Relaxed point defects in CdC2O2N2H6I2 (P-1)

Each is one defect in a periodic cell, named by the atoms that it adds and removes. Nearby atoms may have rearranged, and its site needn't be the most stable one. Unless it was free, the lattice is the bulk crystal's, which may come from another functional.

Br in place of one O atom (BrC10Cd5H30I10N10O9, charge +1), relaxed in r2SCAN+rVV10:
75
Lattice="5.4502 -3.997 -7.3414 7.8261 7.1635 -0.3075 7.5564 -3.7705 7.235" pbc="T T T"
H 10.287 0.479 -6.429
I 7.609 -2.537 -5.962
O 13.221 1.813 -5.883
C 9.738 0.893 -5.573
N 14.011 0.098 -4.631
N 9.817 0.21 -4.452
H 12.244 2.595 -4.532
H 10.323 -0.668 -4.439
H 8.647 -4.927 -4.055
N 5.807 0.156 -3.81
H 13.565 0.461 -3.783
H 11.189 3.776 -3.751
N 11.737 2.925 -3.699
H 9.321 0.503 -3.603
H 6.418 -0.595 -3.457
H 11.775 -3.754 -3.383
N 7.637 2.921 -3.359
N 8.19 -4.587 -3.199
H 7.695 -3.703 -3.23
H 5.224 0.682 -3.097
C 11.891 2.313 -2.552
O 12.623 1.291 -2.423
C 16.109 1.925 -2.37
C 12.451 -5.228 -2.19
O 16.726 0.833 -2.248
O 8.256 1.103 -2.152
C 7.717 2.239 -2.234
O 4.295 1.334 -1.941
I 9.93 5.545 -1.777
I 10.38 -1.816 -1.683
H 11.343 2.727 -1.696
I 14.476 -2.033 -1.536
H 15.601 2.381 -1.511
H 7.254 2.706 -1.355
H 11.905 -4.79 -1.345
I 6.262 -2.037 -1.3
Cd 12.513 -0.047 -0.655
Cd 16.694 -0.487 -0.363
Cd 8.315 -0.226 -0.207
Cd 4.218 -0.214 -0.024
H 8.908 4.284 0.696
H 13.101 4.028 0.813
H 9.088 -3.277 0.881
I 14.568 1.173 0.985
I 10.498 1.298 1.021
I 10.962 -5.934 1.114
I 6.285 1.463 1.121
H 13.777 -3.994 1.43
Br 11.999 -2.19 1.562
O 16.643 -1.804 1.554
C 8.416 4.735 1.568
O 8.278 -1.577 1.693
C 12.585 4.492 1.663
C 8.733 -2.747 1.776
O 4.117 -1.597 1.83
C 13.216 -3.43 2.175
H 9.057 3.213 2.736
H 13.202 2.984 2.845
N 12.699 3.863 2.812
H 9.22 -4.344 2.911
N 8.838 -3.405 2.912
H 15.657 -1.167 3.014
H 7.358 -0.923 3.151
H 11.357 -0.725 3.416
H 12.225 4.192 3.663
H 8.498 -3.009 3.798
H 14.771 0.073 3.892
N 6.867 -0.613 3.998
N 10.906 -0.602 4.313
H 10.332 0.227 4.455
O 7.697 -2.271 5.301
C 11.119 -1.41 5.328
I 13.311 1.823 5.638
H 10.596 -1.145 6.255
Cd 7.589 -3.704 7.15

Br in place of one O atom (BrC10Cd5H30I10N10O9, atomic moments summing to 0.6 μB), loosely relaxed in r2SCAN+rVV10:
75
Lattice="5.4502 -3.997 -7.3414 7.8261 7.1635 -0.3075 7.5564 -3.7705 7.235" pbc="T T T"
H 10.161 0.425 -6.493
I 7.593 -2.592 -6.001
O 13.155 1.781 -5.864
C 9.657 0.87 -5.625
N 13.996 0.106 -4.589
H 10.285 -0.663 -4.474
N 9.787 0.22 -4.489
H 12.243 2.55 -4.459
H 8.598 -4.874 -4.058
N 5.977 0.12 -3.866
H 13.544 0.456 -3.737
H 6.86 -0.329 -3.644
H 9.337 0.541 -3.625
N 11.767 2.889 -3.612
H 11.247 3.758 -3.649
N 7.596 2.908 -3.394
H 11.823 -3.726 -3.337
N 8.145 -4.539 -3.198
H 7.662 -3.648 -3.216
H 5.416 0.48 -3.09
C 11.906 2.263 -2.468
C 16.098 1.981 -2.367
O 16.724 0.894 -2.259
O 12.592 1.211 -2.341
C 7.718 2.258 -2.256
C 12.452 -5.242 -2.169
O 8.313 1.153 -2.147
O 4.178 1.263 -1.901
I 10.333 -1.796 -1.755
I 9.874 5.471 -1.752
I 14.51 -1.968 -1.658
H 11.382 2.699 -1.607
H 7.244 2.73 -1.385
H 11.906 -4.808 -1.321
H 7.786 -4.725 -1.189
I 6.236 -1.998 -1.231
Cd 12.486 -0.142 -0.537
Cd 16.646 -0.487 -0.396
Cd 8.345 -0.192 -0.205
Cd 4.188 -0.214 -0.052
H 8.867 4.261 0.734
H 13.061 4.04 0.827
H 9.242 -3.182 0.905
I 14.578 1.268 0.955
I 10.463 1.438 0.974
I 10.9 -6.037 1.109
I 6.272 1.498 1.128
H 13.602 -4.131 1.343
Br 12.117 -2.005 1.508
O 16.571 -1.824 1.505
C 8.375 4.719 1.602
O 8.354 -1.528 1.735
C 12.56 4.511 1.681
C 8.852 -2.683 1.802
O 4.096 -1.576 1.847
C 13.03 -3.7 2.158
H 9.054 3.226 2.781
N 12.691 3.889 2.832
H 9.373 -4.279 2.92
N 8.958 -3.354 2.93
H 13.182 3.004 2.863
H 15.586 -1.202 2.973
H 7.397 -0.9 3.186
H 11.174 -1.033 3.34
H 12.222 4.227 3.682
H 8.588 -2.987 3.814
H 14.679 0.034 3.831
N 6.895 -0.598 4.031
N 10.802 -0.746 4.244
H 10.302 0.134 4.321
O 7.671 -2.303 5.31
C 11.072 -1.44 5.33
I 13.265 1.801 5.616
H 10.653 -1.034 6.26
Cd 7.547 -3.756 7.138

Br in place of one O atom (BrC20Cd10H60I20N20O19, charge -1), loosely relaxed in r2SCAN+rVV10:
150
Lattice="11.2159 3.5138 7.0103 3.8968 -11.0548 7.4597 5.9571 -11.4021 -7.1995" pbc="T T T"
H 9.151 -12.238 -3.951
H 6.754 -8.376 -3.938
N 8.672 -11.93 -3.095
H 8.171 -11.05 -3.097
H 6.69 -7.019 -2.863
C 8.749 -12.617 -1.977
O 9.389 -13.697 -1.879
O 8.981 -6.422 -1.809
O 4.8 -6.263 -1.788
C 4.286 -5.117 -1.817
I 10.899 -9.429 -1.38
H 12.383 -12.312 -1.154
H 8.212 -12.202 -1.114
I 6.705 -9.478 -1.07
H 8.763 -19.436 -0.869
H 3.992 -4.603 -0.891
Cd 12.943 -7.727 -0.159
Cd 9.296 -15.102 -0.035
Cd 8.829 -7.691 -0.007
Cd 4.655 -7.612 0.118
H 13.948 -10.695 0.989
H 9.434 -3.092 0.969
H 9.919 -10.605 1.117
I 15.054 -6.196 1.134
H 5.336 -3.019 1.071
I 15.582 -13.495 1.206
I 11.372 -13.592 1.338
H 5.587 -10.544 1.29
I 10.92 -6.067 1.28
I 7.245 -13.323 1.43
I 6.74 -6.03 1.357
I 2.585 -5.814 1.39
I 11.954 -20.968 1.494
O 16.98 -9.243 1.638
H 11.321 -18.063 1.73
Br 8.808 -17.027 1.716
O 8.277 -1.583 1.737
O 13.67 -16.516 1.843
C 17.647 -10.305 1.76
O 12.874 -9.131 1.765
C 8.911 -2.667 1.836
O 4.141 -1.53 1.808
C 13.458 -10.241 1.86
O 8.879 -9.028 1.906
C 4.798 -2.596 1.93
C 9.453 -10.144 1.997
O 4.478 -8.973 2.007
C 14.207 -17.625 2.057
C 5.114 -10.051 2.149
C 11.064 -17.636 2.691
H 13.493 -4.371 2.821
N 13.031 -3.469 2.815
H 11.315 -16.606 2.947
H 18.3 -11.815 2.929
N 17.803 -10.931 2.904
H 14.012 -11.821 2.985
N 13.546 -10.92 2.985
H 9.504 -4.235 2.956
N 9.006 -3.352 2.957
H 10.008 -11.734 3.108
N 9.566 -10.821 3.12
H 15.999 -8.596 3.106
H 5.425 -4.137 3.075
N 4.913 -3.261 3.06
N 14.147 -18.247 3.222
H 11.932 -8.481 3.239
H 7.314 -0.958 3.194
H 14.594 -19.151 3.317
H 16.511 -15.985 3.298
H 5.762 -11.541 3.343
N 5.278 -10.65 3.31
H 7.904 -8.377 3.352
H 3.583 -8.227 3.457
H 8.182 -15.895 3.621
N 10.81 -18.44 3.674
H 12.655 -3.101 3.697
H 17.337 -10.611 3.763
H 8.531 -3.049 3.817
H 13.112 -10.586 3.855
H 14.964 -7.444 3.933
H 4.419 -2.957 3.907
N 10.99 -0.734 3.914
H 13.634 -17.871 4.04
H 15.269 -14.997 4.047
H 9.123 -10.494 3.987
N 15.515 -8.294 3.96
N 15.947 -15.746 4.122
N 11.465 -8.162 4.097
H 10.962 -7.281 4.078
N 6.835 -0.658 4.053
H 6.342 0.228 4.057
H 4.834 -10.293 4.165
N 7.419 -8.067 4.203
H 6.905 -7.192 4.187
N 3.141 -7.875 4.315
H 2.659 -6.982 4.294
N 7.926 -15.508 4.534
N 12.14 -15.612 4.592
H 7.529 -14.577 4.587
H 11.889 -14.646 4.807
C 15.698 -8.907 5.113
C 11.11 -1.376 5.058
O 16.42 -9.927 5.247
C 11.593 -8.807 5.238
O 11.752 -2.449 5.195
C 6.946 -1.337 5.177
C 16.054 -16.41 5.251
C 7.519 -8.739 5.332
O 7.586 -2.415 5.279
O 16.851 -17.373 5.422
O 12.242 -9.878 5.361
I 18.273 -13.041 5.542
O 8.164 -9.814 5.453
C 3.279 -8.507 5.46
O 3.901 -9.597 5.577
C 12.479 -16.227 5.668
I 9.036 1.951 5.658
I 13.737 -5.57 5.768
I 9.641 -5.46 5.827
I 14.246 -12.879 5.929
I 5.47 -5.407 5.886
H 10.593 -0.922 5.914
I 10.124 -12.854 6.043
H 15.161 -8.481 5.97
H 15.399 -16.078 6.065
I 5.93 -12.794 6.097
H 11.082 -8.359 6.1
H 6.985 -8.307 6.188
H 12.464 -15.739 6.659
Cd 16.396 -11.362 7.137
Cd 11.676 -3.806 7.13
Cd 7.532 -3.779 7.208
Cd 8.072 -11.22 7.346
Cd 12.212 -11.243 7.294
H 12.197 0.649 8.096
H 17.207 -14.379 8.249
H 12.774 -6.708 8.319
I 14.306 -9.615 8.533
H 8.813 -6.747 8.47
I 10.174 -9.552 8.663
O 16.242 -12.751 9.038
O 11.604 -5.187 9.042
C 16.798 -13.877 9.135
C 12.25 -6.259 9.174
H 12.863 -7.791 10.335
N 12.364 -6.909 10.316
H 15.365 -12.105 10.519
H 11.886 -6.588 11.168
H 14.39 -10.905 11.353
Cd 15.058 -7.529 14.414

Br in place of one O atom (BrC10Cd5H30I10N10O9, charge +1), loosely relaxed in HSE06:
75
Lattice="5.4502 -3.997 -7.3414 7.8261 7.1635 -0.3075 7.5564 -3.7705 7.235" pbc="T T T"
H 10.305 0.465 -6.416
I 7.568 -2.531 -6.02
O 13.23 1.788 -5.87
C 9.732 0.86 -5.57
N 13.986 0.077 -4.616
H 10.345 -0.69 -4.45
N 9.81 0.167 -4.461
H 12.329 2.658 -4.5
H 8.658 -4.865 -4.04
N 5.815 0.143 -3.816
H 13.54 0.441 -3.773
N 11.816 2.972 -3.671
H 11.254 3.809 -3.719
H 9.313 0.444 -3.613
H 6.488 -0.537 -3.447
N 7.724 2.951 -3.356
H 11.788 -3.724 -3.323
N 8.21 -4.53 -3.183
H 7.728 -3.644 -3.199
H 5.171 0.609 -3.122
C 11.902 2.316 -2.548
O 12.615 1.29 -2.419
C 16.096 1.955 -2.373
O 16.684 0.857 -2.259
C 12.418 -5.247 -2.181
O 8.26 1.114 -2.155
C 7.766 2.26 -2.243
O 4.25 1.305 -1.984
H 11.309 2.696 -1.71
I 9.936 5.533 -1.743
I 10.383 -1.803 -1.639
I 14.486 -2.045 -1.547
H 15.581 2.402 -1.517
H 7.315 2.74 -1.368
H 11.822 -4.86 -1.348
I 6.284 -1.989 -1.267
Cd 12.51 -0.078 -0.659
Cd 16.668 -0.514 -0.376
Cd 8.314 -0.198 -0.175
Cd 4.199 -0.203 -0.026
H 8.929 4.273 0.728
H 13.109 4.081 0.837
H 8.989 -3.283 0.904
I 14.538 1.138 0.977
I 10.49 1.317 0.995
I 10.904 -5.996 1.103
I 6.257 1.476 1.092
H 13.955 -3.899 1.46
Br 12.003 -2.324 1.481
O 16.619 -1.862 1.546
C 8.42 4.718 1.589
O 8.32 -1.549 1.743
C 12.573 4.522 1.682
C 8.682 -2.743 1.807
O 4.115 -1.571 1.851
C 13.287 -3.417 2.173
H 13.157 2.993 2.841
H 9.038 3.199 2.762
N 12.657 3.869 2.814
H 9.062 -4.388 2.9
N 8.744 -3.43 2.922
H 15.717 -1.157 3.017
H 7.416 -0.842 3.207
H 11.396 -0.775 3.349
H 12.177 4.191 3.659
H 8.444 -3.029 3.817
H 14.874 0.105 3.89
N 6.894 -0.569 4.044
N 10.943 -0.623 4.237
H 10.374 0.207 4.349
O 7.655 -2.288 5.302
C 11.109 -1.426 5.258
I 13.299 1.805 5.631
H 10.575 -1.142 6.17
Cd 7.561 -3.73 7.142

Br in place of one O atom (BrC10Cd5H30I10N10O9, atomic moments summing to 0.6 μB), loosely relaxed in HSE06:
75
Lattice="5.4502 -3.997 -7.3414 7.8261 7.1635 -0.3075 7.5564 -3.7705 7.235" pbc="T T T"
H 10.2 0.452 -6.475
I 7.557 -2.605 -6.024
O 13.171 1.762 -5.856
C 9.677 0.873 -5.609
N 13.971 0.073 -4.59
H 10.313 -0.67 -4.483
N 9.798 0.199 -4.491
H 12.278 2.567 -4.464
H 8.622 -4.844 -4.054
N 5.955 0.115 -3.906
H 6.853 -0.29 -3.695
H 13.515 0.417 -3.743
H 11.282 3.769 -3.658
H 9.346 0.507 -3.627
N 11.801 2.903 -3.621
N 7.666 2.948 -3.377
H 11.825 -3.723 -3.313
N 8.171 -4.51 -3.197
H 7.688 -3.624 -3.214
H 5.382 0.43 -3.127
C 11.896 2.253 -2.492
O 12.56 1.196 -2.363
C 16.092 1.991 -2.38
O 16.707 0.908 -2.27
C 7.748 2.272 -2.257
C 12.421 -5.269 -2.183
O 8.317 1.161 -2.157
O 4.163 1.263 -1.876
I 10.34 -1.808 -1.735
I 9.887 5.469 -1.73
I 14.523 -1.984 -1.634
H 11.347 2.674 -1.645
H 7.267 2.734 -1.388
H 11.848 -4.867 -1.342
H 7.756 -4.729 -1.212
I 6.265 -1.961 -1.21
Cd 12.49 -0.153 -0.547
Cd 16.64 -0.47 -0.376
Cd 8.332 -0.2 -0.203
Cd 4.182 -0.211 -0.043
H 13.075 4.068 0.838
H 8.9 4.267 0.753
H 9.251 -3.161 0.918
I 14.556 1.242 0.93
I 10.455 1.406 0.967
I 10.901 -6.038 1.095
I 6.264 1.487 1.124
H 13.647 -4.022 1.294
Br 12.074 -2.015 1.522
O 16.585 -1.835 1.522
C 8.383 4.705 1.613
O 8.357 -1.53 1.749
C 12.556 4.519 1.689
C 8.842 -2.681 1.812
O 4.101 -1.572 1.861
C 13.024 -3.659 2.101
H 9.032 3.2 2.783
N 12.657 3.876 2.825
H 9.329 -4.3 2.901
N 8.909 -3.382 2.919
H 13.149 2.995 2.853
H 15.65 -1.157 2.991
H 7.42 -0.865 3.204
H 11.185 -1.016 3.382
H 12.189 4.212 3.672
H 8.531 -3.03 3.802
H 14.751 0.071 3.858
N 6.909 -0.583 4.046
N 10.823 -0.73 4.285
H 10.321 0.144 4.365
O 7.626 -2.332 5.286
C 11.068 -1.443 5.358
I 13.27 1.796 5.619
H 10.638 -1.051 6.286
Cd 7.539 -3.765 7.14

Br in place of one O atom (BrC10Cd5H30I10N10O9, charge -1), loosely relaxed in HSE06:
75
Lattice="5.4502 -3.997 -7.3414 7.8261 7.1635 -0.3075 7.5564 -3.7705 7.235" pbc="T T T"
H 10.357 0.4 -6.356
I 7.565 -2.514 -6.121
O 13.175 1.822 -5.811
C 9.756 0.904 -5.589
N 13.919 0.09 -4.57
N 9.7 0.298 -4.425
H 12.193 2.538 -4.396
H 10.165 -0.59 -4.301
H 6.027 -1.054 -4.189
H 8.608 -4.838 -4.079
N 6.202 -0.084 -3.966
H 13.461 0.42 -3.718
H 9.167 0.673 -3.624
N 11.655 2.811 -3.57
H 11.004 3.58 -3.643
H 7.629 -3.637 -3.26
H 11.87 -3.637 -3.303
N 8.129 -4.513 -3.234
N 7.598 2.952 -3.106
H 5.921 0.244 -3.05
C 11.73 2.133 -2.455
C 16.084 2.021 -2.401
O 16.755 0.975 -2.261
O 12.494 1.151 -2.292
C 12.462 -5.185 -2.175
O 8.354 1.096 -2.053
C 7.933 2.33 -2.041
O 4.306 1.201 -1.947
I 10.279 -1.864 -1.819
I 14.591 -1.975 -1.737
I 9.881 5.536 -1.733
H 11.077 2.469 -1.644
H 11.961 -4.735 -1.312
H 7.723 -4.71 -1.243
I 6.217 -2.053 -1.205
H 7.886 2.807 -1.051
Cd 12.441 -0.261 -0.462
Cd 16.655 -0.411 -0.353
Cd 8.343 -0.18 -0.255
Cd 4.2 -0.21 -0.081
H 12.95 3.989 0.814
H 8.882 4.315 0.786
H 9.217 -3.137 0.895
I 14.547 1.213 0.913
I 10.42 1.447 1.032
I 10.96 -5.949 1.174
I 6.215 1.454 1.171
Br 12.02 -2.17 1.332
H 14.434 -3.407 1.402
O 16.73 -1.795 1.408
C 8.361 4.749 1.645
O 8.297 -1.504 1.696
C 12.498 4.489 1.675
C 8.788 -2.651 1.776
O 4.063 -1.591 1.845
C 14.128 -3.013 2.36
H 14.415 -2.01 2.681
H 8.968 3.208 2.791
N 12.662 3.888 2.827
H 9.26 -4.259 2.882
N 8.832 -3.346 2.888
H 13.129 2.993 2.853
H 7.384 -0.827 3.186
H 11.322 -1.139 3.253
H 12.236 4.25 3.685
H 8.453 -2.985 3.768
N 6.918 -0.519 4.044
N 11.035 -0.789 4.167
H 10.59 0.116 4.235
H 14.875 0.133 4.348
O 7.618 -2.278 5.276
C 11.3 -1.458 5.265
I 13.259 1.898 5.656
H 10.969 -0.974 6.19
Cd 7.525 -3.708 7.155
